Relaxed structures from a DFT study of these cases:
- the reaction N-H* + MoO2Cl2 → N-MoO2Cl* + HCl at a full inhibitor layer of hexafluoroacetylacetone (enol) (bound by Hhfac + NH2* → C5HO2F6* + NH3; 1.7 per nm²), less one molecule per cell, on amorphous Si3N4 with 4.3 NH2 and 4.3 NH per nm²
- MoO2Cl2 adsorbed on a full inhibitor layer of hexafluoroacetylacetone (enol) (bound by Hhfac + NH2* → C5HO2F6* + NH3; 1.7 per nm²), less one molecule per cell, on amorphous Si3N4 with 4.3 NH2 and 4.3 NH per nm²
- the reaction [C5HF6O2]* + MoO2Cl2 → Cl* + [C5HF6O2]MoO2Cl at a full inhibitor layer of hexafluoroacetylacetone (enol) (bound by Hhfac + NH2* → C5HO2F6* + NH3; 1.7 per nm²), less one molecule per cell, on amorphous Si3N4 with 4.3 NH2 and 4.3 NH per nm²
- the reaction N-H* + MoO2Cl2 → N-MoO2Cl* + HCl at a full inhibitor layer of hexafluoroacetylacetone (enol) (bound by Hhfac + NH2* → C5HO2F6* + NH3; 1.7 per nm²) on amorphous Si3N4 with 4.3 NH2 and 4.3 NH per nm²
- MoO2Cl2 adsorbed on a full inhibitor layer of hexafluoroacetylacetone (enol) (bound by Hhfac + NH2* → C5HO2F6* + NH3; 1.7 per nm²) on amorphous Si3N4 with 4.3 NH2 and 4.3 NH per nm²
- the reaction [C5HF6O2]* + MoO2Cl2 → Cl* + [C5HF6O2]MoO2Cl at a full inhibitor layer of hexafluoroacetylacetone (enol) (bound by Hhfac + NH2* → C5HO2F6* + NH3; 1.7 per nm²) on amorphous Si3N4 with 4.3 NH2 and 4.3 NH per nm²

They can include metastable forms and reference structures, such as a clean host or a free molecule. Learned potentials proposed many of the starting structures, and made any amorphous part.

A slab (C10Cl2F12H26MoN44O6Si31), relaxed in r2SCAN+rVV10 with the first 39 atoms held:
132
Lattice="10.7284 0 0 0.5929 10.8538 0 0 0 27.5" pbc="T T F"
H 2.188 4.547 6
H 5.754 2.33 6.18
H 10.494 4.261 6.169
H 3.997 7.335 6.398
H 6.981 8.052 6.417
H 3.483 2.948 6.589
H 6.258 10.457 6.727
H 5.228 4.859 6.786
Si 1.007 4.577 6.898
H 1.956 8.568 7.009
H 10.335 1.802 7.178
N 3.734 6.919 7.282
Si 5.192 1.868 7.478
N 3.711 2.662 7.536
N 8.811 6.255 7.483
H 2.967 10.382 7.474
N 5.474 0.144 7.553
H 8.732 0.884 7.605
H 11.187 8.916 7.608
N 0.959 6.191 7.706
Si 7.428 7.49 7.714
N 8.138 0.096 7.828
Si 4.791 5.75 7.882
Si 2.231 7.385 7.867
N 10.335 8.554 8.019
N 1.193 3.546 8.275
Si 10.277 6.88 8.401
N 3.258 10.443 8.433
Si 10.619 2.415 8.501
N 6.178 6.616 8.522
Si 6.697 0.455 8.707
N 6.376 2.136 8.839
Si 2.889 3.427 8.774
Si 9.291 9.658 8.783
Si 8.696 4.95 8.914
N 7.897 8.588 8.904
N 9.094 3.269 8.985
N 3.942 4.813 9.137
N 2.371 7.853 9.543
Si 2.257 0.798 9.612
N 0.533 1.127 9.554
Si 3.481 9.26 9.631
Si 7.502 3.027 9.841
N 9.8 5.97 9.786
N 7.27 4.736 9.882
N 3.071 2.264 10.001
N 4.981 8.644 10.022
Si 6.642 8.916 10.035
Si 6.422 6.193 10.21
N 7.102 10.528 10.347
N 9.64 10.503 10.324
Si 3.917 5.102 10.827
N 3.416 10.561 10.807
Si 10.524 0.251 10.893
Si 1.95 7.068 11.117
N 7.058 7.581 11.074
N 5.012 6.294 11.231
N 2.293 5.348 11.29
Si 10.031 5.736 11.442
N 7.807 2.46 11.459
Si 8.417 10.325 11.52
Si 3.668 2.456 11.622
N 4.635 3.804 11.604
Si 4.691 7.941 11.622
N 0.955 9.665 11.614
N 10.527 4.109 11.789
N 11.095 7.046 11.795
N 3.033 7.993 12.145
N 4.759 1.269 12.214
Si 4.401 10.711 12.237
N 10.51 1.355 12.26
Si 9.446 2.772 12.281
Si 1.435 4.256 12.399
N 8.94 8.844 12.404
H 5.105 4.011 12.483
N 8.674 5.961 12.469
Si 7.943 7.468 12.494
Si 10.633 8.573 12.478
Si 6.471 1.778 12.553
N 2.228 2.705 12.585
N 5.286 9.272 12.595
Si 2.149 9.366 12.832
N 7.4 0.387 12.897
Si 1.307 1.381 13.171
H 8.579 5.276 13.213
N 2.96 10.832 13.304
H 5.463 9.131 13.58
N 6.203 2.883 13.816
H 7.925 10.71 13.754
N 9.088 3.232 13.914
O 6.925 7.45 13.867
N 0.892 8.849 13.89
N 1.317 4.813 14.024
H 6.967 3.405 14.218
H 0.999 5.758 14.2
F 4.753 5.722 14.298
H 9.923 3.617 14.354
H 8.725 2.507 14.522
H 5.458 2.687 14.473
H 2.077 4.571 14.645
H 0.944 8.21 14.668
O 0.795 1.683 14.755
O 9.7 7.116 14.904
C 6.761 6.767 14.974
C 5.277 6.517 15.241
F 4.594 7.677 15.211
O 3.652 1.931 15.413
F 5.809 10.481 15.414
F 9.397 0.199 15.509
C 0.884 0.968 15.847
C 9.095 6.524 15.777
C 7.674 6.32 15.866
C 3.338 0.94 16.041
C 10.241 0.663 16.436
F 5.05 5.946 16.43
C 4.504 0.014 16.489
C 2.013 0.546 16.46
O 6.72 3.265 16.728
H 7.303 5.803 16.738
F 0.48 6.126 16.81
F 9.701 1.801 16.924
F 9.689 4.594 17.042
C 9.9 5.92 16.955
F 4.7 9.769 17.136
F 5.358 0.671 17.304
H 2.508 10.72 17.293
F 10.887 10.63 17.437
F 9.515 6.472 18.118
Mo 6.262 3.404 18.336
Cl 4.02 3.374 18.543
O 6.795 4.916 18.832
Cl 7.295 1.849 19.585

A slab (C10Cl2F12H26MoN44O6Si31), relaxed in r2SCAN+rVV10 with the first 39 atoms held:
132
Lattice="10.7284 0 0 0.5929 10.8538 0 0 0 27.5" pbc="T T F"
H 2.188 4.547 6
H 5.754 2.33 6.18
H 10.494 4.261 6.169
H 3.997 7.335 6.398
H 6.981 8.052 6.417
H 3.483 2.948 6.589
H 6.258 10.457 6.727
H 5.228 4.859 6.786
Si 1.007 4.577 6.898
H 1.956 8.568 7.009
H 10.335 1.802 7.178
N 3.734 6.919 7.282
Si 5.192 1.868 7.478
N 3.711 2.662 7.536
N 8.811 6.255 7.483
H 2.967 10.382 7.474
N 5.474 0.144 7.553
H 8.732 0.884 7.605
H 11.187 8.916 7.608
N 0.959 6.191 7.706
Si 7.428 7.49 7.714
N 8.138 0.096 7.828
Si 4.791 5.75 7.882
Si 2.231 7.385 7.867
N 10.335 8.554 8.019
N 1.193 3.546 8.275
Si 10.277 6.88 8.401
N 3.258 10.443 8.433
Si 10.619 2.415 8.501
N 6.178 6.616 8.522
Si 6.697 0.455 8.707
N 6.376 2.136 8.839
Si 2.889 3.427 8.774
Si 9.291 9.658 8.783
Si 8.696 4.95 8.914
N 7.897 8.588 8.904
N 9.094 3.269 8.985
N 3.942 4.813 9.137
N 2.371 7.853 9.543
Si 2.259 0.799 9.612
N 0.534 1.128 9.555
Si 3.482 9.259 9.629
Si 7.502 3.027 9.842
N 9.799 5.971 9.785
N 7.27 4.736 9.882
N 3.068 2.267 10.006
N 4.981 8.638 10.017
Si 6.641 8.916 10.034
Si 6.423 6.192 10.211
N 7.101 10.528 10.345
N 9.64 10.506 10.323
Si 3.917 5.102 10.829
N 3.421 10.561 10.802
Si 10.526 0.252 10.895
Si 1.952 7.067 11.116
N 7.059 7.581 11.074
N 5.014 6.292 11.239
N 2.294 5.348 11.291
Si 10.033 5.734 11.44
N 7.806 2.461 11.462
Si 8.417 10.324 11.517
Si 3.666 2.459 11.628
N 4.637 3.805 11.608
Si 4.693 7.943 11.62
N 0.957 9.663 11.607
N 10.528 4.106 11.78
N 11.096 7.045 11.793
N 3.035 7.994 12.141
N 4.759 1.271 12.215
Si 4.403 10.712 12.232
N 10.515 1.354 12.264
Si 9.451 2.772 12.279
Si 1.434 4.259 12.406
N 8.943 8.844 12.401
H 5.095 4.019 12.491
N 8.677 5.961 12.47
Si 7.947 7.469 12.492
Si 10.636 8.573 12.474
Si 6.472 1.774 12.555
N 2.23 2.71 12.6
N 5.294 9.279 12.581
Si 2.151 9.365 12.826
N 7.396 0.381 12.895
Si 1.313 1.379 13.18
H 8.584 5.276 13.215
N 2.962 10.828 13.293
H 5.499 9.149 13.561
N 6.207 2.86 13.835
H 7.927 10.708 13.753
N 9.093 3.231 13.914
O 6.927 7.457 13.866
N 0.894 8.851 13.886
N 1.29 4.833 14.016
H 6.963 3.405 14.222
H 0.956 5.774 14.18
H 9.928 3.624 14.35
H 8.75 2.491 14.515
H 5.461 2.658 14.488
F 4.839 5.487 14.604
H 2 4.581 14.69
H 0.947 8.216 14.667
O 0.83 1.66 14.775
O 9.693 7.124 14.902
F 4.525 7.602 14.909
C 6.76 6.807 14.987
C 5.277 6.56 15.278
F 9.33 0.248 15.37
O 3.697 1.651 15.512
F 5.8 10.195 15.566
C 0.849 0.857 15.813
C 9.095 6.522 15.773
C 7.672 6.342 15.875
C 3.294 0.654 16.085
C 1.931 0.32 16.419
C 10.177 0.588 16.351
O 2.909 4.293 16.647
F 5.051 6.347 16.587
C 4.981 10.526 16.591
H 7.293 5.831 16.748
F 9.836 4.529 16.835
F 9.69 1.713 16.916
C 9.915 5.868 16.914
F 0.468 6.22 16.852
F 4.491 9.387 17.098
H 2.355 10.455 17.207
Cl 6.005 3.357 17.304
F 10.748 10.477 17.275
F 5.144 0.248 17.532
Mo 3.88 3.805 17.925
F 9.435 6.233 18.117
O 3.186 2.418 18.562
Cl 3.846 5.392 19.515

A slab (C10Cl2F12H26MoN44O6Si31), relaxed in r2SCAN+rVV10 with the first 39 atoms held:
132
Lattice="10.7284 0 0 0.5929 10.8538 0 0 0 27.5" pbc="T T F"
H 2.188 4.547 6
H 5.754 2.33 6.18
H 10.494 4.261 6.169
H 3.997 7.335 6.398
H 6.981 8.052 6.417
H 3.483 2.948 6.589
H 6.258 10.457 6.727
H 5.228 4.859 6.786
Si 1.007 4.577 6.898
H 1.956 8.568 7.009
H 10.335 1.802 7.178
N 3.734 6.919 7.282
Si 5.192 1.868 7.478
N 3.711 2.662 7.536
N 8.811 6.255 7.483
H 2.967 10.382 7.474
N 5.474 0.144 7.553
H 8.732 0.884 7.605
H 11.187 8.916 7.608
N 0.959 6.191 7.706
Si 7.428 7.49 7.714
N 8.138 0.096 7.828
Si 4.791 5.75 7.882
Si 2.231 7.385 7.867
N 10.335 8.554 8.019
N 1.193 3.546 8.275
Si 10.277 6.88 8.401
N 3.258 10.443 8.433
Si 10.619 2.415 8.501
N 6.178 6.616 8.522
Si 6.697 0.455 8.707
N 6.376 2.136 8.839
Si 2.889 3.427 8.774
Si 9.291 9.658 8.783
Si 8.696 4.95 8.914
N 7.897 8.588 8.904
N 9.094 3.269 8.985
N 3.942 4.813 9.137
N 2.371 7.853 9.543
Si 2.257 0.798 9.612
N 0.533 1.127 9.555
Si 3.481 9.26 9.631
Si 7.501 3.027 9.841
N 9.8 5.97 9.786
N 7.27 4.736 9.882
N 3.07 2.264 10.002
N 4.981 8.644 10.021
Si 6.641 8.917 10.034
Si 6.422 6.193 10.209
N 7.102 10.528 10.346
N 9.64 10.502 10.324
Si 3.917 5.101 10.827
N 3.414 10.561 10.807
Si 10.524 0.25 10.894
Si 1.951 7.068 11.117
N 7.055 7.583 11.075
N 5.012 6.293 11.23
N 2.294 5.348 11.29
Si 10.031 5.736 11.442
N 7.807 2.461 11.459
Si 8.417 10.324 11.52
Si 3.668 2.456 11.622
N 4.636 3.803 11.603
Si 4.695 7.941 11.622
N 0.956 9.664 11.614
N 10.527 4.109 11.79
N 11.096 7.046 11.796
N 3.035 7.992 12.146
N 4.758 1.268 12.214
Si 4.4 10.711 12.237
N 10.511 1.354 12.261
Si 9.447 2.772 12.28
Si 1.436 4.256 12.399
N 8.94 8.843 12.406
H 5.104 4.011 12.483
N 8.675 5.961 12.47
Si 7.942 7.468 12.494
Si 10.633 8.573 12.477
Si 6.471 1.778 12.552
N 2.228 2.706 12.586
N 5.287 9.274 12.594
Si 2.15 9.365 12.832
N 7.399 0.386 12.897
Si 1.308 1.381 13.171
H 8.576 5.273 13.211
N 2.96 10.832 13.304
H 5.476 9.135 13.577
N 6.201 2.881 13.816
H 7.925 10.71 13.754
N 9.089 3.232 13.914
O 6.922 7.446 13.866
N 0.891 8.849 13.89
N 1.317 4.817 14.023
H 6.967 3.397 14.222
H 1.002 5.764 14.193
F 4.743 5.7 14.26
H 9.924 3.618 14.354
H 8.727 2.505 14.521
H 5.46 2.676 14.475
H 2.08 4.58 14.642
H 0.941 8.212 14.671
O 0.805 1.684 14.759
O 9.682 7.122 14.921
C 6.75 6.737 14.955
C 5.265 6.484 15.212
F 4.585 7.645 15.194
O 3.654 1.903 15.428
F 5.83 10.478 15.434
F 9.381 0.234 15.479
C 0.882 0.953 15.842
C 7.66 6.268 15.84
C 9.079 6.497 15.77
C 3.333 0.908 16.047
C 10.234 0.647 16.421
F 5.035 5.9 16.395
C 2.005 0.514 16.455
C 5.086 10.83 16.499
O 6.692 3.202 16.738
H 7.288 5.725 16.695
F 0.458 6.108 16.816
C 9.88 5.884 16.947
F 9.717 1.774 16.956
F 9.684 4.555 17.014
F 4.677 9.711 17.104
H 2.493 10.675 17.277
F 5.319 0.613 17.358
F 10.868 10.576 17.386
F 9.478 6.415 18.113
Mo 6.265 3.351 18.354
Cl 4.029 3.325 18.604
O 6.809 4.865 18.828
Cl 7.327 1.804 19.588

A slab (C10Cl2F12H26MoN44O6Si31), relaxed in r2SCAN+rVV10 with the first 39 atoms held:
132
Lattice="10.7284 0 0 0.5929 10.8538 0 0 0 27.5" pbc="T T F"
H 2.188 4.547 6
H 5.754 2.33 6.18
H 10.494 4.261 6.169
H 3.997 7.335 6.398
H 6.981 8.052 6.417
H 3.483 2.948 6.589
H 6.258 10.457 6.727
H 5.228 4.859 6.786
Si 1.007 4.577 6.898
H 1.956 8.568 7.009
H 10.335 1.802 7.178
N 3.734 6.919 7.282
Si 5.192 1.868 7.478
N 3.711 2.662 7.536
N 8.811 6.255 7.483
H 2.967 10.382 7.474
N 5.474 0.144 7.553
H 8.732 0.884 7.605
H 11.187 8.916 7.608
N 0.959 6.191 7.706
Si 7.428 7.49 7.714
N 8.138 0.096 7.828
Si 4.791 5.75 7.882
Si 2.231 7.385 7.867
N 10.335 8.554 8.019
N 1.193 3.546 8.275
Si 10.277 6.88 8.401
N 3.258 10.443 8.433
Si 10.619 2.415 8.501
N 6.178 6.616 8.522
Si 6.697 0.455 8.707
N 6.376 2.136 8.839
Si 2.889 3.427 8.774
Si 9.291 9.658 8.783
Si 8.696 4.95 8.914
N 7.897 8.588 8.904
N 9.094 3.269 8.985
N 3.942 4.813 9.137
N 2.371 7.853 9.543
Si 2.256 0.796 9.616
N 0.531 1.126 9.562
Si 3.482 9.262 9.636
Si 7.501 3.025 9.834
N 9.795 5.978 9.783
N 7.273 4.737 9.889
N 3.086 2.252 9.984
N 4.982 8.652 10.04
Si 6.645 8.917 10.041
Si 6.421 6.194 10.21
N 9.647 10.483 10.33
N 7.109 10.527 10.352
Si 3.919 5.098 10.828
N 3.399 10.559 10.823
Si 10.522 0.248 10.904
Si 1.957 7.056 11.113
N 7.064 7.58 11.08
N 5.009 6.297 11.228
N 2.293 5.338 11.282
N 7.812 2.433 11.434
Si 10.034 5.724 11.433
Si 8.422 10.326 11.531
Si 3.673 2.442 11.607
N 4.631 3.797 11.597
Si 4.688 7.942 11.639
N 10.519 4.088 11.724
N 0.937 9.661 11.658
N 11.102 7.036 11.787
N 3.021 7.993 12.149
N 4.758 1.263 12.221
Si 9.439 2.765 12.246
N 10.495 1.343 12.269
Si 4.388 10.711 12.263
Si 1.421 4.212 12.355
N 8.953 8.838 12.424
N 2.211 2.665 12.521
H 5.123 3.997 12.466
N 8.706 5.97 12.49
Si 7.951 7.464 12.497
Si 10.631 8.54 12.48
Si 6.477 1.775 12.55
N 5.269 9.268 12.625
Si 2.149 9.364 12.841
N 7.398 0.381 12.907
Si 1.29 1.385 13.188
H 8.566 5.246 13.19
N 2.934 10.83 13.333
H 5.441 9.131 13.614
N 6.251 2.936 13.761
H 7.95 10.724 13.779
N 9.093 3.272 13.862
O 6.983 7.47 13.888
N 0.902 8.736 13.944
N 1.253 4.686 13.985
H 7.028 3.475 14.113
H 0.9 5.609 14.193
F 4.638 6.007 14.174
H 9.956 3.639 14.266
H 5.448 2.881 14.377
H 8.748 2.558 14.492
H 2.044 4.505 14.591
O 0.726 1.718 14.74
C 6.769 6.69 14.913
O 3.657 2.616 15.07
C 5.274 6.579 15.209
O 9.813 6.873 15.159
F 5.089 0.159 15.301
F 4.78 7.817 15.368
C 7.637 6.043 15.725
O 2.179 6.704 15.678
Mo 1.351 8.174 15.74
C 9.065 6.142 15.799
C 3.497 1.761 15.925
C 1.046 1.524 15.993
O 2.55 9.297 16.116
C 4.74 0.946 16.349
F 9.413 1.376 16.261
F 5.009 5.872 16.303
Cl 8.009 9.611 16.329
H 7.177 5.419 16.478
C 2.26 1.446 16.574
F 5.776 1.747 16.619
F 9.089 3.96 16.679
C 10.574 1.303 16.915
F 10.934 5.079 16.871
C 9.616 5.182 16.89
H 9.084 9.135 16.886
F 4.529 0.16 17.403
F 10.633 0.093 17.493
H 2.296 1.069 17.588
Cl 10.834 8.145 17.704
F 10.569 2.199 17.913
F 9.219 5.57 18.11

A slab (C10ClF12H25MoN44O6Si31), relaxed in r2SCAN+rVV10 with the first 39 atoms held:
130
Lattice="10.7284 0 0 0.5929 10.8538 0 0 0 27.5" pbc="T T F"
H 2.188 4.547 6
H 5.754 2.33 6.18
H 10.494 4.261 6.169
H 3.997 7.335 6.398
H 6.981 8.052 6.417
H 3.483 2.948 6.589
H 6.258 10.457 6.727
H 5.228 4.859 6.786
Si 1.007 4.577 6.898
H 1.956 8.568 7.009
H 10.335 1.802 7.178
N 3.734 6.919 7.282
Si 5.192 1.868 7.478
N 3.711 2.662 7.536
N 8.811 6.255 7.483
H 2.967 10.382 7.474
N 5.474 0.144 7.553
H 8.732 0.884 7.605
H 11.187 8.916 7.608
N 0.959 6.191 7.706
Si 7.428 7.49 7.714
N 8.138 0.096 7.828
Si 4.791 5.75 7.882
Si 2.231 7.385 7.867
N 10.335 8.554 8.019
N 1.193 3.546 8.275
Si 10.277 6.88 8.401
N 3.258 10.443 8.433
Si 10.619 2.415 8.501
N 6.178 6.616 8.522
Si 6.697 0.455 8.707
N 6.376 2.136 8.839
Si 2.889 3.427 8.774
Si 9.291 9.658 8.783
Si 8.696 4.95 8.914
N 7.897 8.588 8.904
N 9.094 3.269 8.985
N 3.942 4.813 9.137
N 2.371 7.853 9.543
Si 2.252 0.797 9.618
N 0.526 1.132 9.573
Si 3.477 9.263 9.636
Si 7.507 3.023 9.838
N 9.8 5.968 9.781
N 7.27 4.734 9.883
N 3.082 2.255 9.988
N 4.977 8.651 10.029
Si 6.64 8.917 10.035
Si 6.421 6.191 10.208
N 7.104 10.526 10.349
N 9.644 10.486 10.338
Si 3.917 5.098 10.826
N 3.394 10.56 10.823
Si 10.519 0.256 10.918
Si 1.952 7.051 11.106
N 7.058 7.581 11.071
N 5.009 6.295 11.227
N 2.288 5.336 11.265
N 7.826 2.439 11.445
Si 10.026 5.718 11.433
Si 8.413 10.32 11.53
Si 3.67 2.444 11.613
N 4.626 3.799 11.601
Si 4.685 7.942 11.627
N 0.935 9.659 11.647
N 10.526 4.096 11.77
N 11.093 7.032 11.775
N 3.019 7.989 12.141
N 4.759 1.263 12.221
N 10.505 1.34 12.304
Si 9.452 2.765 12.282
Si 4.387 10.711 12.257
Si 1.441 4.228 12.375
N 8.933 8.828 12.432
Si 6.481 1.78 12.547
N 2.213 2.666 12.539
H 5.125 3.997 12.468
N 8.663 5.948 12.452
Si 7.923 7.451 12.501
Si 10.617 8.536 12.451
N 5.272 9.272 12.604
Si 2.145 9.353 12.836
N 7.398 0.382 12.907
Si 1.306 1.383 13.223
H 8.584 5.265 13.199
N 2.938 10.813 13.34
H 5.45 9.138 13.59
N 6.27 2.953 13.75
H 7.896 10.707 13.762
N 9.119 3.249 13.917
O 6.897 7.452 13.861
N 0.89 8.717 13.912
N 1.373 4.743 13.99
H 7.067 3.465 14.1
F 4.454 6.043 14.152
H 9.982 3.628 14.311
H 1.01 5.639 14.279
H 5.493 2.863 14.394
H 8.803 2.514 14.541
H 2.126 4.466 14.606
O 0.801 1.714 14.808
C 6.597 6.701 14.891
O 3.781 2.435 15.025
O 9.558 6.724 15.004
C 5.09 6.662 15.159
F 4.606 7.916 15.239
F 5.322 0.032 15.287
C 7.408 6.006 15.719
C 8.841 6.034 15.716
Mo 0.924 8.358 15.792
C 3.635 1.582 15.886
C 1.176 1.469 16.042
O 1.475 6.796 16.151
C 4.898 0.796 16.326
F 10.619 4.599 16.342
F 4.784 6.03 16.288
O 2.158 9.37 16.333
F 9.562 1.308 16.445
H 6.926 5.423 16.487
C 2.412 1.285 16.558
F 5.896 1.631 16.637
C 9.489 5.126 16.792
Cl 9.752 8.982 16.909
C 10.751 1.399 17.053
F 8.662 4.12 17.135
F 5.284 10.838 17.361
H 2.463 0.877 17.557
F 10.744 2.499 17.822
F 0.158 0.367 17.89
F 9.749 5.834 17.898

A slab (C10F12H26N44O4Si31), relaxed in r2SCAN+rVV10 with the first 39 atoms held:
127
Lattice="10.7284 0 0 0.5929 10.8538 0 0 0 25" pbc="T T F"
H 2.188 4.547 6
H 5.754 2.33 6.18
H 10.494 4.261 6.169
H 3.997 7.335 6.398
H 6.981 8.052 6.418
H 3.483 2.948 6.589
H 6.258 10.457 6.727
H 5.228 4.859 6.786
Si 1.007 4.577 6.898
H 1.956 8.568 7.009
H 10.335 1.802 7.179
N 3.734 6.919 7.282
Si 5.192 1.868 7.478
N 3.711 2.662 7.536
N 8.811 6.255 7.483
H 2.967 10.382 7.474
N 5.474 0.144 7.553
H 8.732 0.884 7.606
H 11.187 8.916 7.608
N 0.959 6.191 7.706
Si 7.428 7.49 7.714
N 8.138 0.096 7.828
Si 4.791 5.75 7.882
Si 2.231 7.385 7.867
N 10.335 8.554 8.019
N 1.193 3.546 8.275
Si 10.277 6.88 8.401
N 3.258 10.443 8.433
Si 10.619 2.415 8.501
N 6.178 6.616 8.522
Si 6.697 0.455 8.707
N 6.376 2.136 8.839
Si 2.889 3.427 8.774
Si 9.291 9.658 8.783
Si 8.696 4.95 8.914
N 7.897 8.588 8.904
N 9.094 3.269 8.985
N 3.942 4.813 9.137
N 2.371 7.853 9.543
Si 2.26 0.798 9.613
N 0.535 1.127 9.553
Si 3.482 9.261 9.632
Si 7.501 3.027 9.841
N 9.799 5.971 9.785
N 7.27 4.737 9.882
N 3.073 2.264 10.001
N 4.982 8.645 10.025
Si 6.642 8.917 10.036
Si 6.422 6.193 10.209
N 7.101 10.529 10.348
N 9.639 10.503 10.324
Si 3.915 5.102 10.826
N 3.419 10.562 10.807
Si 10.525 0.249 10.891
Si 1.949 7.07 11.117
N 7.056 7.582 11.077
N 5.011 6.294 11.228
N 2.292 5.349 11.288
Si 10.03 5.737 11.441
N 7.804 2.462 11.46
Si 8.417 10.329 11.521
Si 3.666 2.456 11.623
N 4.632 3.805 11.607
Si 4.692 7.941 11.624
N 0.956 9.664 11.612
N 10.523 4.11 11.787
N 11.094 7.046 11.796
N 3.033 7.993 12.145
N 4.758 1.271 12.221
Si 4.401 10.711 12.241
N 10.508 1.354 12.254
Si 9.447 2.77 12.275
Si 1.433 4.255 12.396
N 8.94 8.847 12.405
H 5.098 4.019 12.486
N 8.674 5.963 12.469
Si 7.943 7.471 12.497
Si 10.633 8.574 12.477
Si 6.47 1.782 12.561
N 2.22 2.703 12.577
N 5.284 9.27 12.604
Si 2.149 9.366 12.834
N 7.401 0.39 12.901
Si 1.303 1.379 13.168
H 8.575 5.276 13.209
N 2.958 10.833 13.301
H 5.452 9.129 13.591
N 6.213 2.886 13.831
H 7.916 10.707 13.752
N 9.095 3.215 13.916
O 6.947 7.453 13.89
N 0.89 8.849 13.889
N 1.32 4.813 14.02
H 6.989 3.4 14.22
H 1.038 5.77 14.192
F 4.679 5.864 14.186
H 9.93 3.611 14.345
H 8.776 2.459 14.512
H 5.441 2.729 14.469
H 2.07 4.544 14.643
H 0.934 8.221 14.677
O 0.779 1.658 14.753
C 6.77 6.68 14.933
O 9.686 7.102 14.931
C 5.283 6.472 15.215
O 3.582 2.117 15.332
F 4.683 7.669 15.381
F 5.792 10.593 15.367
F 9.445 0.17 15.522
C 9.098 6.405 15.734
C 0.936 0.942 15.838
C 7.683 6.138 15.775
C 3.38 1.119 16
F 5.057 5.745 16.311
C 4.643 0.336 16.449
C 2.103 0.606 16.434
C 10.329 0.539 16.454
H 7.308 5.529 16.586
F 9.828 4.409 16.814
F 0.467 6.095 16.822
C 9.912 5.749 16.879
F 5.559 1.163 16.959
F 9.8 1.599 17.102
F 4.988 10.231 17.349
F 11.047 10.396 17.337
H 2.665 10.777 17.27
F 9.426 6.128 18.075

A slab (C10Cl2F12H26MoN44O6Si31), relaxed in r2SCAN+rVV10 with the first 39 atoms held:
132
Lattice="10.7284 0 0 0.5929 10.8538 0 0 0 27.5" pbc="T T F"
H 2.188 4.547 6
H 5.754 2.33 6.18
H 10.494 4.261 6.169
H 3.997 7.335 6.398
H 6.981 8.052 6.417
H 3.483 2.948 6.589
H 6.258 10.457 6.727
H 5.228 4.859 6.786
Si 1.007 4.577 6.898
H 1.956 8.568 7.009
H 10.335 1.802 7.178
N 3.734 6.919 7.282
Si 5.192 1.868 7.478
N 3.711 2.662 7.536
N 8.811 6.255 7.483
H 2.967 10.382 7.474
N 5.474 0.144 7.553
H 8.732 0.884 7.605
H 11.187 8.916 7.608
N 0.959 6.191 7.706
Si 7.428 7.49 7.714
N 8.138 0.096 7.828
Si 4.791 5.75 7.882
Si 2.231 7.385 7.867
N 10.335 8.554 8.019
N 1.193 3.546 8.275
Si 10.277 6.88 8.401
N 3.258 10.443 8.433
Si 10.619 2.415 8.501
N 6.178 6.616 8.522
Si 6.697 0.455 8.707
N 6.376 2.136 8.839
Si 2.889 3.427 8.774
Si 9.291 9.658 8.783
Si 8.696 4.95 8.914
N 7.897 8.588 8.904
N 9.094 3.269 8.985
N 3.942 4.813 9.137
N 2.371 7.853 9.543
Si 2.259 0.798 9.612
N 0.533 1.127 9.555
Si 3.482 9.26 9.631
Si 7.5 3.028 9.84
N 9.797 5.97 9.785
N 7.269 4.736 9.881
N 3.063 2.269 10.011
N 4.983 8.646 10.028
Si 6.644 8.914 10.038
Si 6.422 6.193 10.21
N 9.639 10.502 10.326
N 7.101 10.528 10.35
Si 3.914 5.104 10.824
N 3.424 10.564 10.802
Si 10.524 0.248 10.892
Si 1.951 7.069 11.116
N 7.059 7.579 11.078
N 5.01 6.295 11.225
N 2.29 5.347 11.274
Si 10.03 5.741 11.441
N 7.802 2.463 11.46
Si 8.417 10.325 11.524
Si 3.667 2.457 11.63
N 4.631 3.807 11.61
Si 4.691 7.94 11.626
N 0.958 9.668 11.617
N 10.529 4.115 11.791
N 11.094 7.052 11.784
N 3.032 7.994 12.146
N 4.759 1.271 12.227
Si 4.4 10.708 12.235
N 10.508 1.362 12.256
Si 9.446 2.785 12.279
Si 1.438 4.269 12.404
N 8.936 8.846 12.409
H 5.098 4.027 12.485
N 8.679 5.966 12.477
Si 7.937 7.468 12.504
Si 10.631 8.573 12.475
Si 6.474 1.781 12.556
N 2.232 2.709 12.616
N 5.287 9.271 12.607
Si 2.145 9.362 12.846
N 7.405 0.392 12.903
Si 1.305 1.369 13.16
H 8.616 5.311 13.25
N 2.964 10.832 13.293
H 5.423 9.124 13.599
N 6.216 2.885 13.83
H 7.933 10.712 13.758
N 9.07 3.237 13.907
O 6.933 7.444 13.882
N 0.88 8.843 13.888
N 1.348 4.863 13.994
F 4.726 5.794 14.149
H 6.992 3.414 14.204
H 0.895 5.737 14.216
H 9.859 3.693 14.361
H 8.761 2.489 14.518
H 5.468 2.73 14.489
H 2.067 4.635 14.666
H 0.919 8.235 14.691
C 6.731 6.744 14.975
O 9.663 7.163 15.031
Cl 0.651 1.491 15.181
C 5.244 6.465 15.188
F 4.578 7.636 15.279
C 7.606 6.385 15.941
C 8.99 6.796 15.972
F 4.998 5.765 16.293
F 7.826 0.236 16.432
O 10.727 4.339 16.47
O 2.517 3.542 16.611
H 7.207 5.888 16.813
Mo 1.004 3.274 17.305
C 9.589 6.924 17.397
F 10.914 7.017 17.377
F 3.291 9.658 17.442
O 9.824 2.216 17.608
C 8.027 0.698 17.688
C 9.521 1.024 17.855
F 7.269 1.777 17.852
F 9.107 8.076 17.928
O 1.6 1.357 18.02
C 1.03 0.251 18.24
F 9.226 5.934 18.215
C 10.991 10.844 18.182
H 10.617 9.852 18.374
F 8.211 10.609 18.54
C 2.6 9.963 18.551
F 1.97 8.858 18.963
Cl 1.135 4.183 19.368
F 3.467 10.33 19.496
